Relaxed structures from a DFT study of the D022 Al3Nb(112) / 2.4 O atoms per nm² / D022 Al3Nb(112) junction

They can include metastable forms and reference structures, such as a clean host or a free molecule. Learned potentials proposed many of the starting structures, and made any amorphous part.

The stack (90 Al, 30 Nb and 2 O atoms), relaxed in r2SCAN under constraints:
122
Lattice="7.4268 0 0 -2.9747 11.1157 0 0 0 34" pbc="T T F"
Al 1.241 0.658 6.5
Nb 5.944 1.584 6.5
Al 3.221 2.51 6.5
Al 0.497 3.437 6.5
Al 5.201 4.363 6.5
Nb 2.477 5.289 6.5
Al -0.246 6.216 6.5
Al 4.457 7.142 6.5
Al 1.734 8.068 6.5
Nb -0.99 8.995 6.5
Al 3.713 9.921 6.5
Al 0.99 10.847 6.5
Al 6.934 0.526 8.792
Al 4.211 1.453 8.792
Nb 1.487 2.379 8.792
Al 6.191 3.305 8.792
Al 3.467 4.231 8.792
Al 0.744 5.158 8.792
Nb 5.447 6.084 8.792
Al 2.723 7.01 8.792
Al 0 7.937 8.792
Al 4.703 8.863 8.792
Nb 1.98 9.789 8.792
Al -0.744 10.716 8.792
Al 5.192 0.402 11.092
Al 2.468 1.332 11.089
Al -0.254 2.256 11.091
Nb 4.455 3.179 11.098
Al 1.729 4.108 11.09
Al -0.994 5.032 11.08
Al 3.712 5.956 11.09
Nb 0.981 6.89 11.106
Al -1.746 7.82 11.086
Al 2.96 8.741 11.082
Al 0.231 9.671 11.085
Nb -2.489 10.593 11.105
Nb 3.445 0.269 13.398
Al 0.735 1.192 13.383
Al 5.46 2.1 13.384
Al 2.735 3.048 13.384
Nb 0.007 3.978 13.365
Al 4.719 4.914 13.402
Al 2.015 5.802 13.376
Al -0.779 6.759 13.37
Nb 3.943 7.705 13.388
Al 1.205 8.611 13.357
Al -1.497 9.529 13.392
Al 3.187 10.459 13.398
Nb 3.008 4.742 15.647
Al 0.304 5.802 15.584
Al 2.23 7.711 15.626
Al 1.701 0.141 15.713
Nb 6.395 1.055 15.706
Al 3.696 2.001 15.698
Al 0.986 2.854 15.66
Al 5.671 3.794 15.667
Al 4.854 6.693 15.73
Nb -0.527 8.472 15.688
Al 4.199 9.445 15.712
Al 1.416 10.37 15.713
O -0.438 4.603 16.732
O 1.646 5.815 17.15
Nb 1.825 1.884 18.044
Al 0.451 7.364 18.022
Nb 2.346 9.315 18.023
Al -0.325 10.146 18.039
Al 4.597 0.859 18.053
Al 6.568 2.575 18.11
Al 3.922 3.616 18.055
Nb 5.696 5.628 18.128
Al 3.125 6.5 18.108
Al 5.104 8.302 18.058
Al 4.415 11.033 18.062
Al 1.003 4.456 18.154
Al 1.632 0.092 20.373
Nb 6.333 0.995 20.402
Al 3.618 1.958 20.372
Al 0.891 2.846 20.403
Al 5.592 3.797 20.362
Nb 2.871 4.737 20.389
Al 0.138 5.671 20.352
Al 4.851 6.595 20.444
Al 2.11 7.516 20.368
Nb -0.605 8.452 20.375
Al 4.1 9.366 20.375
Al 1.372 10.288 20.364
Nb 3.361 0.235 22.654
Al 0.646 1.154 22.679
Al 5.349 2.075 22.68
Al 2.62 3.01 22.674
Nb -0.107 3.94 22.653
Al 4.597 4.859 22.673
Al 1.875 5.787 22.679
Al -0.847 6.715 22.675
Nb 3.847 7.648 22.667
Al 1.132 8.575 22.665
Al -1.581 9.487 22.678
Al 3.108 10.418 22.672
Al 5.105 0.355 24.969
Al 2.381 1.281 24.969
Al -0.342 2.207 24.969
Nb 4.361 3.134 24.969
Al 1.638 4.06 24.969
Al -1.086 4.986 24.969
Al 3.617 5.913 24.969
Nb 0.894 6.839 24.969
Al -1.829 7.765 24.969
Al 2.874 8.692 24.969
Al 0.15 9.618 24.969
Nb -2.573 10.544 24.969
Al 6.838 0.486 27.261
Al 4.115 1.413 27.261
Nb 1.391 2.339 27.261
Al 6.095 3.265 27.261
Al 3.371 4.192 27.261
Al 0.648 5.118 27.261
Nb 5.351 6.044 27.261
Al 2.628 6.971 27.261
Al -0.096 7.897 27.261
Al 4.607 8.823 27.261
Nb 1.884 9.749 27.261
Al -0.84 10.676 27.261

The stack (90 Al, 30 Nb and 2 O atoms), relaxed in r2SCAN under constraints:
122
Lattice="7.4268 0 0 -2.9747 11.1157 0 0 0 34" pbc="T T F"
Al 1.241 0.658 6.5
Nb 5.944 1.584 6.5
Al 3.221 2.51 6.5
Al 0.497 3.437 6.5
Al 5.201 4.363 6.5
Nb 2.477 5.289 6.5
Al -0.246 6.216 6.5
Al 4.457 7.142 6.5
Al 1.734 8.068 6.5
Nb -0.99 8.995 6.5
Al 3.713 9.921 6.5
Al 0.99 10.847 6.5
Al 6.934 0.526 8.792
Al 4.211 1.453 8.792
Nb 1.487 2.379 8.792
Al 6.191 3.305 8.792
Al 3.467 4.231 8.792
Al 0.744 5.158 8.792
Nb 5.447 6.084 8.792
Al 2.723 7.01 8.792
Al 0 7.937 8.792
Al 4.703 8.863 8.792
Nb 1.98 9.789 8.792
Al -0.744 10.716 8.792
Al 2.44 1.356 11.044
Al 5.192 0.401 11.093
Al -0.245 2.263 11.082
Nb 4.441 3.181 11.13
Al 1.715 4.132 11.094
Al -1.002 5.031 11.097
Al 3.706 5.953 11.112
Nb 0.982 6.886 11.114
Al -1.736 7.797 11.088
Al 2.981 8.719 11.076
Al 0.249 9.676 11.075
Nb -2.49 10.591 11.103
Nb 3.407 0.306 13.259
Al 5.543 2.051 13.328
Al -1.431 9.443 13.315
Al 0.736 1.221 13.433
Al 2.643 3.103 13.383
Nb -0.03 4.011 13.428
Al 4.701 4.881 13.433
Al 1.983 5.84 13.414
Al -0.753 6.75 13.438
Nb 3.972 7.677 13.412
Al 1.252 8.589 13.366
Al 3.264 10.401 13.362
O 4.613 1.339 14.746
O 0.031 10.611 15.259
Al 1.729 10.231 15.583
Al 1.002 3.007 15.734
Al 4.972 6.673 15.748
Al 2.257 7.591 15.731
Al 4.284 9.441 15.74
Nb 6.525 1.143 15.829
Al 5.755 3.98 15.792
Nb 2.994 4.837 15.756
Al 0.274 5.781 15.752
Nb -0.479 8.482 15.788
Al 1.62 0.332 15.929
Al 3.667 2.269 15.94
Nb 2.485 9.343 18.05
Al 0.012 0.076 18.133
Al 4.723 0.994 18.099
Nb 2.017 1.942 18.084
Al -0.739 2.875 18.088
Al 3.974 3.852 18.134
Al 1.247 4.724 18.071
Nb -1.458 5.662 18.078
Al 3.239 6.582 18.073
Al 0.522 7.491 18.071
Al -2.215 8.431 18.072
Al -0.221 10.248 18.169
Al 2.987 0.888 20.399
Al 0.262 1.81 20.397
Nb 4.974 2.735 20.385
Al 2.246 3.67 20.392
Al -0.48 4.595 20.378
Al 4.229 5.527 20.391
Nb 1.507 6.438 20.371
Al -1.216 7.372 20.379
Al 3.482 8.297 20.369
Al 0.766 9.21 20.407
Nb -1.964 10.142 20.404
Al 2.734 11.07 20.394
Al 1.257 0.753 22.687
Al 5.956 1.684 22.695
Al 3.235 2.606 22.685
Nb 0.514 3.533 22.663
Al 5.218 4.46 22.681
Al 2.49 5.39 22.69
Al -0.232 6.311 22.678
Nb 4.474 7.237 22.663
Al 1.754 8.161 22.684
Al -0.976 9.091 22.698
Al 3.729 10.013 22.684
Nb 1.007 10.941 22.671
Nb 6.942 0.63 24.98
Al 4.218 1.556 24.98
Al 1.495 2.483 24.98
Al 6.198 3.409 24.98
Nb 3.475 4.335 24.98
Al 0.751 5.262 24.98
Al 5.454 6.188 24.98
Al 2.731 7.114 24.98
Nb 0.007 8.041 24.98
Al 4.711 8.967 24.98
Al 1.987 9.893 24.98
Al -0.736 10.819 24.98
Al 5.208 0.499 27.272
Nb 2.485 1.425 27.272
Al -0.239 2.351 27.272
Al 4.464 3.277 27.272
Al 1.741 4.204 27.272
Nb -0.983 5.13 27.272
Al 3.721 6.056 27.272
Al 0.997 6.983 27.272
Al -1.726 7.909 27.272
Nb 2.977 8.835 27.272
Al 0.254 9.762 27.272
Al -2.47 10.688 27.272

The stack (90 Al, 30 Nb and 2 O atoms), relaxed in r2SCAN under constraints:
122
Lattice="7.4268 0 0 -2.9747 11.1157 0 0 0 34" pbc="T T F"
Al 1.241 0.658 6.5
Nb 5.944 1.584 6.5
Al 3.221 2.51 6.5
Al 0.497 3.437 6.5
Al 5.201 4.363 6.5
Nb 2.477 5.289 6.5
Al -0.246 6.216 6.5
Al 4.457 7.142 6.5
Al 1.734 8.068 6.5
Nb -0.99 8.995 6.5
Al 3.713 9.921 6.5
Al 0.99 10.847 6.5
Al 6.934 0.526 8.792
Al 4.211 1.453 8.792
Nb 1.487 2.379 8.792
Al 6.191 3.305 8.792
Al 3.467 4.231 8.792
Al 0.744 5.158 8.792
Nb 5.447 6.084 8.792
Al 2.723 7.01 8.792
Al 0 7.937 8.792
Al 4.703 8.863 8.792
Nb 1.98 9.789 8.792
Al -0.744 10.716 8.792
Al 5.185 0.415 11.072
Al 2.47 1.33 11.082
Al -0.27 2.273 11.069
Nb 4.443 3.181 11.114
Al 1.725 4.11 11.1
Al -1.001 5.04 11.096
Al 3.704 5.952 11.096
Nb 0.986 6.884 11.106
Al -1.733 7.808 11.094
Al 2.967 8.731 11.07
Al 0.24 9.66 11.091
Nb -2.49 10.598 11.095
Al 0.695 1.246 13.304
Al 3.203 10.488 13.314
Nb 3.451 0.28 13.413
Al 5.413 2.155 13.413
Al 2.707 3.06 13.414
Nb -0.02 3.985 13.413
Al 4.697 4.916 13.416
Al 1.98 5.813 13.411
Al -0.743 6.757 13.415
Nb 3.945 7.677 13.363
Al 1.252 8.599 13.38
Al -1.496 9.518 13.381
Al 1.672 0.262 15.482
Nb -0.376 8.459 15.65
Al 4.035 9.467 15.554
Nb 6.418 1.069 15.67
Al 3.728 2.012 15.725
Al 0.98 2.926 15.716
Al 5.691 3.859 15.735
Nb 2.977 4.769 15.743
Al 0.236 5.698 15.724
Al 2.212 7.507 15.731
Al 1.486 10.345 15.728
Al 4.927 6.705 15.791
O 5.135 8.472 16.546
O -1.291 10.843 17.186
Nb 1.99 1.828 18.039
Al 6.669 2.738 18.043
Al 1.212 4.594 18.049
Al 4.447 11.05 18.035
Al 4.708 0.917 18.055
Al 3.952 3.68 18.055
Nb 5.935 5.479 18.092
Al 3.155 6.436 18.078
Al 0.441 7.355 18.086
Nb 2.377 9.237 18.099
Al 5.113 8.2 18.311
Al -0.14 10.083 18.307
Al 2.935 0.757 20.396
Al 0.212 1.659 20.376
Nb 4.935 2.595 20.363
Al 2.206 3.516 20.381
Al -0.518 4.43 20.38
Al 4.18 5.38 20.382
Nb 1.452 6.276 20.392
Al 3.38 8.17 20.429
Nb -2.012 9.979 20.424
Al 2.677 10.941 20.385
Al -1.233 7.187 20.451
Al 0.734 9.035 20.485
Al 1.213 0.613 22.694
Al 5.911 1.533 22.693
Al 3.194 2.457 22.688
Nb 0.471 3.378 22.668
Al 5.175 4.308 22.684
Al 2.455 5.225 22.697
Al -0.272 6.146 22.711
Nb 4.427 7.081 22.684
Al 1.706 7.997 22.726
Al -1.035 8.947 22.729
Al 3.67 9.868 22.7
Nb 0.955 10.793 22.687
Nb 6.896 0.477 24.994
Al 4.173 1.403 24.994
Al 1.449 2.329 24.994
Al 6.153 3.256 24.994
Nb 3.429 4.182 24.994
Al 0.706 5.108 24.994
Al 5.409 6.035 24.994
Al 2.685 6.961 24.994
Nb -0.038 7.887 24.994
Al 4.665 8.814 24.994
Al 1.942 9.74 24.994
Al -0.782 10.666 24.994
Al 5.163 0.345 27.286
Nb 2.439 1.272 27.286
Al -0.284 2.198 27.286
Al 4.419 3.124 27.286
Al 1.696 4.051 27.286
Nb -1.028 4.977 27.286
Al 3.675 5.903 27.286
Al 0.952 6.829 27.286
Al -1.772 7.756 27.286
Nb 2.932 8.682 27.286
Al 0.208 9.608 27.286
Al -2.515 10.535 27.286

The stack (90 Al, 30 Nb and 2 O atoms), relaxed in r2SCAN under constraints:
122
Lattice="7.4268 0 0 -2.9747 11.1157 0 0 0 34" pbc="T T F"
Al 1.241 0.658 6.5
Nb 5.944 1.584 6.5
Al 3.221 2.51 6.5
Al 0.497 3.437 6.5
Al 5.201 4.363 6.5
Nb 2.477 5.289 6.5
Al -0.246 6.216 6.5
Al 4.457 7.142 6.5
Al 1.734 8.068 6.5
Nb -0.99 8.995 6.5
Al 3.713 9.921 6.5
Al 0.99 10.847 6.5
Al 6.934 0.526 8.792
Al 4.211 1.453 8.792
Nb 1.487 2.379 8.792
Al 6.191 3.305 8.792
Al 3.467 4.231 8.792
Al 0.744 5.158 8.792
Nb 5.447 6.084 8.792
Al 2.723 7.01 8.792
Al 0 7.937 8.792
Al 4.703 8.863 8.792
Nb 1.98 9.789 8.792
Al -0.744 10.716 8.792
Al 5.197 0.399 11.097
Al 2.481 1.313 11.086
Al -0.259 2.245 11.089
Nb 4.446 3.181 11.099
Al 1.737 4.11 11.096
Al -0.98 5.014 11.057
Al 3.705 5.961 11.078
Nb 0.987 6.888 11.101
Al -1.741 7.818 11.077
Al 2.968 8.735 11.093
Al 0.238 9.66 11.103
Nb -2.488 10.593 11.119
Al 4.693 4.91 13.315
Al -0.763 6.763 13.309
Nb 3.461 0.269 13.393
Al 0.735 1.198 13.387
Al 5.413 2.132 13.404
Al 2.722 3.041 13.41
Nb -0.023 3.979 13.387
Al 1.941 5.862 13.422
Nb 3.966 7.675 13.405
Al 1.237 8.604 13.421
Al -1.504 9.56 13.414
Al 3.206 10.453 13.402
Al 1.716 0.153 15.743
Nb 6.37 1.097 15.732
Al 3.72 1.953 15.73
Al 5.892 3.663 15.696
Nb 2.795 4.764 15.716
Al 0.321 5.461 15.686
Al 2.236 7.546 15.743
Nb -0.489 8.702 15.716
Al 1.55 10.319 15.734
Al 1.042 2.783 15.753
Al 4.857 6.74 15.814
Al 4.226 9.423 15.754
O 4.813 4.96 16.239
O -0.8 6.686 16.26
Nb 3.459 0.274 18.07
Al 0.738 1.189 18.091
Al 5.446 2.109 18.081
Al 2.711 3.039 18.063
Nb 0.043 3.906 18.127
Al 4.713 4.935 18.115
Al 1.99 5.808 18.091
Al -0.794 6.76 18.128
Al 1.222 8.648 18.055
Al -1.489 9.537 18.097
Al 3.202 10.471 18.079
Nb 3.897 7.752 18.157
Al 5.188 0.409 20.376
Al 2.477 1.32 20.371
Al -0.254 2.244 20.378
Nb 4.448 3.192 20.358
Al 1.734 4.101 20.373
Al -0.968 5.003 20.394
Al 3.697 5.972 20.391
Nb 0.966 6.898 20.353
Al -1.759 7.829 20.397
Al 2.944 8.753 20.393
Al 0.229 9.677 20.373
Nb -2.496 10.595 20.379
Al 6.923 0.537 22.676
Al 4.199 1.464 22.67
Nb 1.48 2.386 22.664
Al 6.183 3.312 22.672
Al 3.457 4.241 22.672
Al 0.737 5.164 22.67
Nb 5.437 6.091 22.669
Al 2.712 7.02 22.676
Al -0.013 7.947 22.673
Al 4.689 8.874 22.679
Nb 1.965 9.802 22.665
Al -0.755 10.726 22.671
Al 1.243 0.653 24.97
Nb 5.946 1.58 24.97
Al 3.223 2.506 24.97
Al 0.499 3.432 24.97
Al 5.203 4.358 24.97
Nb 2.479 5.285 24.97
Al -0.244 6.211 24.97
Al 4.459 7.137 24.97
Al 1.735 8.064 24.97
Nb -0.988 8.99 24.97
Al 3.715 9.916 24.97
Al 0.992 10.843 24.97
Nb 2.977 0.785 27.262
Al 0.253 1.711 27.262
Al 4.956 2.637 27.262
Al 2.233 3.564 27.262
Nb -0.491 4.49 27.262
Al 4.213 5.416 27.262
Al 1.489 6.343 27.262
Al -1.234 7.269 27.262
Nb 3.469 8.195 27.262
Al 0.745 9.122 27.262
Al -1.978 10.048 27.262
Al 2.725 10.974 27.262

The stack (90 Al, 30 Nb and 2 O atoms), relaxed in r2SCAN under constraints:
122
Lattice="7.4268 0 0 -2.9747 11.1157 0 0 0 34" pbc="T T F"
Al 1.241 0.658 6.5
Nb 5.944 1.584 6.5
Al 3.221 2.51 6.5
Al 0.497 3.437 6.5
Al 5.201 4.363 6.5
Nb 2.477 5.289 6.5
Al -0.246 6.216 6.5
Al 4.457 7.142 6.5
Al 1.734 8.068 6.5
Nb -0.99 8.995 6.5
Al 3.713 9.921 6.5
Al 0.99 10.847 6.5
Al 6.934 0.526 8.792
Al 4.211 1.453 8.792
Nb 1.487 2.379 8.792
Al 6.191 3.305 8.792
Al 3.467 4.231 8.792
Al 0.744 5.158 8.792
Nb 5.447 6.084 8.792
Al 2.723 7.01 8.792
Al 0 7.937 8.792
Al 4.703 8.863 8.792
Nb 1.98 9.789 8.792
Al -0.744 10.716 8.792
Al 5.192 0.403 11.095
Al 2.469 1.33 11.086
Al -0.255 2.25 11.095
Nb 4.453 3.181 11.102
Al 1.728 4.103 11.074
Al -1.001 5.038 11.085
Al 3.71 5.959 11.074
Nb 0.98 6.89 11.086
Al -1.741 7.819 11.086
Al 2.957 8.745 11.086
Al 0.233 9.671 11.086
Nb -2.49 10.595 11.117
Al 1.996 5.805 13.318
Nb 3.451 0.272 13.4
Al 0.73 1.201 13.409
Al 5.444 2.111 13.399
Al 2.713 3.031 13.372
Nb -0.012 3.985 13.402
Al 4.71 4.904 13.382
Al -0.76 6.77 13.368
Nb 3.941 7.699 13.409
Al 1.219 8.625 13.363
Al -1.494 9.542 13.389
Al 3.196 10.47 13.411
Nb 2.982 4.73 15.553
Al 0.024 5.53 15.648
Al 2.401 7.766 15.649
Al 1.742 0.172 15.722
Nb 6.413 1.076 15.733
Al 3.666 2 15.706
Al 0.95 2.919 15.742
Al 5.571 3.782 15.723
Al 4.936 6.637 15.738
Nb -0.493 8.498 15.683
Al 4.272 9.496 15.732
Al 1.475 10.361 15.72
O 1.004 6.872 16.269
O 2.555 5.201 17.583
Al 4.641 0.973 18.041
Nb 1.927 1.837 18.042
Al 6.581 2.774 18.032
Al 0.516 7.415 18.027
Al -2.189 8.409 18.042
Al 7.387 0.058 18.068
Al 3.808 3.825 18.057
Nb 5.911 5.572 18.059
Nb 2.493 9.335 18.051
Al -0.252 10.235 18.057
Al 1.024 4.539 18.21
Al 3.309 6.693 18.203
Nb 4.887 2.697 20.347
Al 2.921 0.85 20.365
Al 0.194 1.783 20.361
Al 2.175 3.62 20.416
Al -0.592 4.582 20.428
Al 4.148 5.478 20.418
Nb 1.42 6.425 20.433
Al -1.297 7.341 20.373
Al 3.39 8.307 20.427
Al 0.692 9.186 20.374
Nb -2.015 10.108 20.352
Al 2.675 11.048 20.367
Al 1.188 0.722 22.667
Al 5.884 1.649 22.672
Al 3.165 2.565 22.678
Nb 0.438 3.491 22.671
Al 5.142 4.423 22.69
Al 2.412 5.356 22.707
Al -0.306 6.284 22.684
Nb 4.402 7.208 22.677
Al 1.673 8.133 22.684
Al -1.048 9.065 22.681
Al 3.657 9.989 22.682
Nb 0.937 10.911 22.659
Nb 6.868 0.598 24.978
Al 4.144 1.525 24.978
Al 1.421 2.451 24.978
Al 6.124 3.377 24.978
Nb 3.401 4.304 24.978
Al 0.677 5.23 24.978
Al 5.381 6.156 24.978
Al 2.657 7.083 24.978
Nb -0.066 8.009 24.978
Al 4.637 8.935 24.978
Al 1.913 9.861 24.978
Al -0.81 10.788 24.978
Al 5.134 0.467 27.27
Nb 2.411 1.393 27.27
Al -0.313 2.319 27.27
Al 4.391 3.246 27.27
Al 1.667 4.172 27.27
Nb -1.056 5.098 27.27
Al 3.647 6.025 27.27
Al 0.923 6.951 27.27
Al -1.8 7.877 27.27
Nb 2.903 8.804 27.27
Al 0.18 9.73 27.27
Al -2.544 10.656 27.27

The stack (87 Al, 29 Nb and 2 O atoms), relaxed in r2SCAN under constraints:
118
Lattice="7.4268 0 0 -2.9747 11.1157 0 0 0 34" pbc="T T F"
Al 1.241 0.658 6.5
Nb 5.944 1.584 6.5
Al 3.221 2.51 6.5
Al 0.497 3.437 6.5
Al 5.201 4.363 6.5
Nb 2.477 5.289 6.5
Al -0.246 6.216 6.5
Al 4.457 7.142 6.5
Al 1.734 8.068 6.5
Nb -0.99 8.995 6.5
Al 3.713 9.921 6.5
Al 0.99 10.847 6.5
Al 6.934 0.526 8.792
Al 4.211 1.453 8.792
Nb 1.487 2.379 8.792
Al 6.191 3.305 8.792
Al 3.467 4.231 8.792
Al 0.744 5.158 8.792
Nb 5.447 6.084 8.792
Al 2.723 7.01 8.792
Al 0 7.937 8.792
Al 4.703 8.863 8.792
Nb 1.98 9.789 8.792
Al -0.744 10.716 8.792
Al 5.178 0.42 11.113
Al 2.446 1.341 11.085
Al -0.266 2.252 11.106
Nb 4.45 3.199 11.121
Al 1.73 4.114 11.083
Al -0.994 5.062 11.088
Al 3.698 5.974 11.075
Nb 0.991 6.891 11.09
Al -1.726 7.798 11.13
Al 2.945 8.75 11.094
Al 0.222 9.676 11.084
Nb -2.507 10.594 11.097
Nb 0.003 3.986 13.339
Al 4.757 4.959 13.327
Nb 3.398 0.296 13.357
Al 0.673 1.233 13.439
Al 2.652 2.994 13.387
Al 2.029 5.749 13.403
Nb 3.915 7.679 13.377
Al 1.173 8.618 13.365
Al -1.553 9.555 13.388
Al 3.151 10.486 13.403
Al 5.339 2.212 13.517
Al -0.652 6.717 13.518
Al 4.921 6.552 15.642
Al 2.096 7.596 15.588
Al 1.621 0.175 15.674
Nb 6.328 1.071 15.684
Al 5.998 3.945 15.684
Nb -0.607 8.558 15.656
Al 4.107 9.401 15.672
Al 1.325 10.439 15.696
Al 1.18 4.456 15.874
O 1.866 6.004 16.553
O 2.377 3.435 16.745
Al 3.925 3.667 17.639
Al 0.481 7.139 17.716
Al 7.29 0.009 17.92
Al 4.544 0.939 17.919
Al 6.559 2.774 17.933
Nb 5.758 5.544 17.94
Al 3.084 6.449 17.937
Al 5.055 8.317 17.912
Nb 2.319 9.268 17.935
Al -0.396 10.186 17.938
Nb 1.831 1.845 17.953
Al -0.611 4.489 20.148
Al 2.816 0.805 20.207
Al 0.088 1.742 20.217
Nb 4.774 2.677 20.192
Al 2.044 3.614 20.172
Al 4.018 5.417 20.178
Nb 1.314 6.383 20.24
Al -1.415 7.281 20.202
Al 3.292 8.22 20.208
Al 0.568 9.122 20.2
Nb -2.154 10.076 20.227
Al 2.541 11.004 20.211
Al 1.059 0.689 22.508
Al 5.757 1.618 22.5
Al 3.028 2.547 22.485
Nb 0.307 3.468 22.504
Al 5.019 4.398 22.489
Al 2.299 5.31 22.502
Al -0.434 6.24 22.493
Nb 4.27 7.175 22.506
Al 1.55 8.099 22.503
Al -1.165 9.013 22.503
Al 3.525 9.952 22.506
Nb 0.803 10.881 22.509
Nb 6.734 0.572 24.804
Al 4.011 1.498 24.804
Al 1.287 2.424 24.804
Al 5.991 3.35 24.804
Nb 3.267 4.277 24.804
Al 0.544 5.203 24.804
Al 5.247 6.129 24.804
Al 2.523 7.056 24.804
Nb -0.2 7.982 24.804
Al 4.503 8.908 24.804
Al 1.78 9.835 24.804
Al -0.944 10.761 24.804
Al 5.001 0.44 27.096
Nb 2.277 1.366 27.096
Al -0.446 2.293 27.096
Al 4.257 3.219 27.096
Al 1.533 4.145 27.096
Nb -1.19 5.071 27.096
Al 3.513 5.998 27.096
Al 0.79 6.924 27.096
Al -1.934 7.85 27.096
Nb 2.77 8.777 27.096
Al 0.046 9.703 27.096
Al -2.677 10.629 27.096

One of the parted halves (45 Al, 15 Nb and 1 O atoms), relaxed in r2SCAN with the first 24 atoms held:
61
Lattice="7.4268 0 0 -2.9747 11.1157 0 0 0 34" pbc="T T F"
Al 1.241 0.658 6.5
Nb 5.944 1.584 6.5
Al 3.221 2.51 6.5
Al 0.497 3.437 6.5
Al 5.201 4.363 6.5
Nb 2.477 5.289 6.5
Al -0.246 6.216 6.5
Al 4.457 7.142 6.5
Al 1.734 8.068 6.5
Nb -0.99 8.995 6.5
Al 3.713 9.921 6.5
Al 0.99 10.847 6.5
Al 6.934 0.526 8.792
Al 4.211 1.453 8.792
Nb 1.487 2.379 8.792
Al 6.191 3.305 8.792
Al 3.467 4.231 8.792
Al 0.744 5.158 8.792
Nb 5.447 6.084 8.792
Al 2.723 7.01 8.792
Al 0 7.937 8.792
Al 4.703 8.863 8.792
Nb 1.98 9.789 8.792
Al -0.744 10.716 8.792
Al 5.19 0.41 11.097
Al 2.464 1.336 11.1
Al -0.26 2.265 11.092
Nb 4.443 3.187 11.077
Al 1.724 4.113 11.101
Al -1.004 5.044 11.105
Al 3.699 5.965 11.088
Nb 0.979 6.891 11.084
Al -1.739 7.819 11.098
Al 2.95 8.75 11.103
Al 0.231 9.668 11.096
Nb -2.492 10.598 11.081
Nb 3.431 0.292 13.42
Al 0.714 1.202 13.369
Al 5.413 2.152 13.362
Al 2.693 3.062 13.419
Nb -0.006 3.984 13.409
Al 4.678 4.923 13.384
Al 1.947 5.866 13.38
Al -0.762 6.771 13.414
Nb 3.945 7.696 13.396
Al 1.204 8.629 13.406
Al -1.531 9.569 13.373
Al 3.184 10.471 13.414
Nb 6.436 1.123 15.609
Al 5.667 3.86 15.641
Nb 2.967 4.822 15.598
Nb -0.529 8.521 15.593
Al 3.825 2.053 15.669
Al 0.31 5.739 15.719
Al 2.201 7.533 15.689
Al 4.256 9.376 15.681
Al 1.783 0.037 15.788
Al 4.98 6.625 15.847
Al 1.077 3.037 15.931
Al 1.533 10.322 15.873
O 0.818 1.376 16.613

One of the parted halves (45 Al, 15 Nb and 1 O atoms), relaxed in r2SCAN with the first 24 atoms held:
61
Lattice="7.4268 0 0 -2.9747 11.1157 0 0 0 34" pbc="T T F"
Nb 6.695 0.515 24.951
Al 3.971 1.441 24.951
Al 1.248 2.368 24.951
Al 5.951 3.294 24.951
Nb 3.228 4.22 24.951
Al 0.504 5.146 24.951
Al 5.207 6.073 24.951
Al 2.484 6.999 24.951
Nb -0.24 7.925 24.951
Al 4.464 8.852 24.951
Al 1.74 9.778 24.951
Al -0.983 10.704 24.951
Al 4.961 0.383 27.243
Nb 2.238 1.31 27.243
Al -0.486 2.236 27.243
Al 4.218 3.162 27.243
Al 1.494 4.089 27.243
Nb -1.229 5.015 27.243
Al 3.474 5.941 27.243
Al 0.75 6.867 27.243
Al -1.973 7.794 27.243
Nb 2.73 8.72 27.243
Al 0.007 9.646 27.243
Al -2.717 10.573 27.243
O 2.167 3.615 17.134
Al 3.834 3.758 17.82
Al 7.218 0.017 17.878
Al 0.251 7.448 17.881
Al 6.443 2.811 18.04
Al 0.908 4.68 17.954
Al 4.474 0.85 18.096
Nb 1.805 1.816 18.138
Nb 5.754 5.519 18.143
Al 3.061 6.572 18.07
Al 4.951 8.329 18.06
Nb 2.296 9.237 18.148
Al -0.447 10.229 18.061
Al 0.023 1.677 20.325
Nb 4.726 2.62 20.333
Al 3.99 5.381 20.323
Nb 1.277 6.299 20.318
Al -1.451 7.235 20.336
Al 0.532 9.085 20.334
Al 2.777 0.736 20.378
Al 2 3.528 20.374
Al -0.692 4.438 20.363
Al 3.264 8.158 20.371
Nb -2.194 10.028 20.352
Al 2.514 10.934 20.359
Al 1.014 0.64 22.647
Al 5.717 1.557 22.641
Al 2.996 2.485 22.65
Al 4.974 4.343 22.642
Al 2.252 5.265 22.642
Al -0.477 6.188 22.644
Al 1.511 8.044 22.646
Al -1.209 8.961 22.639
Nb 0.268 3.412 22.659
Nb 4.232 7.118 22.662
Al 3.487 9.896 22.658
Nb 0.764 10.819 22.666

One of the parted halves (45 Al, 15 Nb and 2 O atoms), relaxed in r2SCAN with the first 24 atoms held:
62
Lattice="7.4268 0 0 -2.9747 11.1157 0 0 0 34" pbc="T T F"
Al 1.241 0.658 6.5
Nb 5.944 1.584 6.5
Al 3.221 2.51 6.5
Al 0.497 3.437 6.5
Al 5.201 4.363 6.5
Nb 2.477 5.289 6.5
Al -0.246 6.216 6.5
Al 4.457 7.142 6.5
Al 1.734 8.068 6.5
Nb -0.99 8.995 6.5
Al 3.713 9.921 6.5
Al 0.99 10.847 6.5
Al 6.934 0.526 8.792
Al 4.211 1.453 8.792
Nb 1.487 2.379 8.792
Al 6.191 3.305 8.792
Al 3.467 4.231 8.792
Al 0.744 5.158 8.792
Nb 5.447 6.084 8.792
Al 2.723 7.01 8.792
Al 0 7.937 8.792
Al 4.703 8.863 8.792
Nb 1.98 9.789 8.792
Al -0.744 10.716 8.792
Al 5.192 0.409 11.088
Al 2.463 1.337 11.099
Al -0.255 2.264 11.086
Nb 4.444 3.192 11.085
Al 1.716 4.122 11.096
Al -1.015 5.058 11.105
Al 3.694 5.962 11.116
Nb 0.977 6.89 11.084
Al -1.744 7.818 11.102
Al 2.953 8.745 11.11
Al 0.234 9.667 11.091
Nb -2.489 10.595 11.07
Al 5.427 2.146 13.348
Nb 3.46 0.289 13.393
Al 0.72 1.206 13.383
Al 2.691 3.061 13.376
Nb -0.017 3.988 13.377
Al 1.917 5.888 13.416
Al -0.787 6.785 13.435
Nb 3.93 7.699 13.409
Al 1.21 8.634 13.403
Al -1.527 9.569 13.36
Al 3.193 10.481 13.393
Al 4.677 4.909 13.455
Nb 6.407 1.094 15.568
Nb -0.5 8.572 15.581
Al 1.717 0.115 15.678
Al 3.763 2.054 15.68
Al 5.774 3.697 15.727
Nb 2.859 4.855 15.655
Al 0.141 5.755 15.729
Al 4.264 9.462 15.654
Al 1.052 2.819 15.767
Al 2.176 7.558 15.778
Al 1.512 10.342 15.863
Al 5.075 6.758 16.225
O 5.998 5.226 16.638
O 3.372 6.416 16.801
